Relaxed crystal structures

Al5As3Se3 (Cm), relaxed in r2SCAN+rVV10:
{"group": "Cm", "cell": {"a": 20.466, "b": 3.929, "c": 6.492, "beta": 89.61}, "sites": [["Al", "2a", 0.3333, 0, 0], ["Al", "2a", 0.6607, 0, 0.0086], ["Al", "2a", 0.1015, 0, 0.5207], ["Al", "2a", 0.4371, 0, 0.5438], ["Al", "2a", 0.7724, 0, 0.5093], ["Se", "2a", -0.0077, 0, 0.3863], ["Se", "2a", 0.0982, 0, 0.8969], ["Se", "2a", 0.4427, 0, 0.8996], ["As", "2a", 0.3297, 0, 0.3802], ["As", "2a", 0.658, 0, 0.3881], ["As", "2a", 0.7719, 0, 0.8853]]}

Al5As3S3 (Pmc21), relaxed in r2SCAN+rVV10:
{"group": "Pmc2_1", "cell": {"a": 11.553, "b": 6.785, "c": 6.375}, "sites": [["Al", "4c", 0.323, 0.1751, 0], ["Al", "4c", 0.1533, 0.656, 0.0203], ["Al", "2b", 0.5, 0.6751, -0.0014], ["S", "2a", 0, 0.1935, 0.398], ["S", "4c", 0.1625, 0.6588, 0.3843], ["As", "4c", 0.3211, 0.1663, 0.3822], ["As", "2b", 0.5, 0.6662, 0.38]]}

Al5As3S3 (P21), relaxed in r2SCAN+rVV10:
{"group": "P2_1", "cell": {"a": 11.555, "b": 6.37, "c": 7.804, "beta": 120.05}, "sites": [["Al", "2a", 0.9605, 0.015, 0.3399], ["Al", "2a", 0.2671, -0.0087, 0.8246], ["Al", "2a", 0.2586, 0.0162, 0.3253], ["Al", "2a", 0.6186, -0.0061, 0.8296], ["Al", "2a", 0.611, -0.0057, 0.3405], ["S", "2a", 0.9495, 0.411, 0.8339], ["S", "2a", 0.9509, 0.3818, 0.3441], ["S", "2a", 0.2753, 0.3798, 0.3364], ["As", "2a", 0.2673, 0.3753, 0.8246], ["As", "2a", 0.6219, 0.3762, 0.8336], ["As", "2a", 0.6127, 0.3768, 0.3394]]}

Al5As3Se3 (Pmc21), relaxed in r2SCAN+rVV10:
{"group": "Pmc2_1", "cell": {"a": 11.778, "b": 6.869, "c": 6.492}, "sites": [["Al", "4c", 0.3298, 0.1696, 0], ["Al", "4c", 0.1576, 0.6635, 0.0064], ["Al", "2b", 0.5, 0.6707, -0.0012], ["Se", "2a", 0, 0.1743, 0.3756], ["Se", "4c", 0.1583, 0.6712, 0.3838], ["As", "4c", 0.3271, 0.1672, 0.3777], ["As", "2b", 0.5, 0.6659, 0.3759]]}

Al7As5Se3 (Pmc21), relaxed in r2SCAN+rVV10:
{"group": "Pmc2_1", "cell": {"a": 15.769, "b": 6.884, "c": 6.519}, "sites": [["Al", "4c", 0.246, 0.169, 0], ["Al", "4c", 0.1177, 0.663, 0.0061], ["Al", "4c", 0.3722, 0.6687, -0.0003], ["Al", "2b", 0.5, 0.1675, 0.0004], ["Se", "2a", 0, 0.1747, 0.3761], ["Se", "4c", 0.1183, 0.6709, 0.3827], ["As", "4c", 0.2439, 0.1672, 0.377], ["As", "4c", 0.373, 0.6665, 0.3756], ["As", "2b", 0.5, 0.167, 0.3758]]}

KAl3As2S2 (I-4m2), relaxed in r2SCAN+rVV10:
{"group": "I-4m2", "cell": {"a": 3.849, "c": 24.713}, "sites": [["K", "2c", 0, 0.5, 0.25], ["Al", "2a", 0, 0, 0], ["Al", "4e", 0, 0, 0.6181], ["As", "4f", 0, 0.5, 0.0592], ["S", "4f", 0, 0.5, 0.6709]]}

Al5As3SeS2 (Pmc21), relaxed in r2SCAN+rVV10:
{"group": "Pmc2_1", "cell": {"a": 11.704, "b": 6.794, "c": 6.383}, "sites": [["Al", "4c", 0.3254, 0.1744, 0], ["Al", "4c", 0.1579, 0.6545, 0.0205], ["Al", "2b", 0.5, 0.6748, -0.0015], ["Se", "2a", 0, 0.183, 0.3857], ["S", "4c", 0.167, 0.6594, 0.3839], ["As", "4c", 0.3235, 0.1668, 0.3822], ["As", "2b", 0.5, 0.6664, 0.3798]]}

Al5As3S3 (Pc), relaxed in r2SCAN+rVV10:
{"group": "Pc", "cell": {"a": 6.748, "b": 11.605, "c": 6.691, "beta": 108.77}, "sites": [["Al", "2a", 0.4719, 0.9215, 0.5102], ["Al", "2a", 0.0283, 0.2352, 0.0101], ["Al", "2a", 0.5, 0.2391, 0.5], ["Al", "2a", 0.0237, 0.591, -0.0057], ["Al", "2a", 0.5199, 0.5851, 0.4979], ["S", "2a", 0.1302, 0.921, 0.3873], ["S", "2a", 0.6116, 0.9242, 0.8781], ["S", "2a", 0.1392, 0.2438, 0.3778], ["As", "2a", 0.6421, 0.237, 0.8853], ["As", "2a", 0.1405, 0.5875, 0.3765], ["As", "2a", 0.6436, 0.5921, 0.8795]]}

Al5As3S3 (P3m1), relaxed in r2SCAN+rVV10:
{"group": "P3m1", "cell": {"a": 3.82, "c": 18.738}, "sites": [["S", "1a", 0, 0, 0], ["Al", "1b", "1/3", "2/3", 0.0464], ["As", "1b", "1/3", "2/3", 0.173], ["Al", "1c", "2/3", "1/3", 0.224], ["S", "1c", "2/3", "1/3", 0.3412], ["Al", "1a", 0, 0, 0.419], ["As", "1b", "1/3", "2/3", 0.4782], ["Al", "1b", "1/3", "2/3", 0.6047], ["As", "1c", "2/3", "1/3", 0.657], ["Al", "1c", "2/3", "1/3", 0.7833], ["S", "1b", "1/3", "2/3", 0.8317]]}
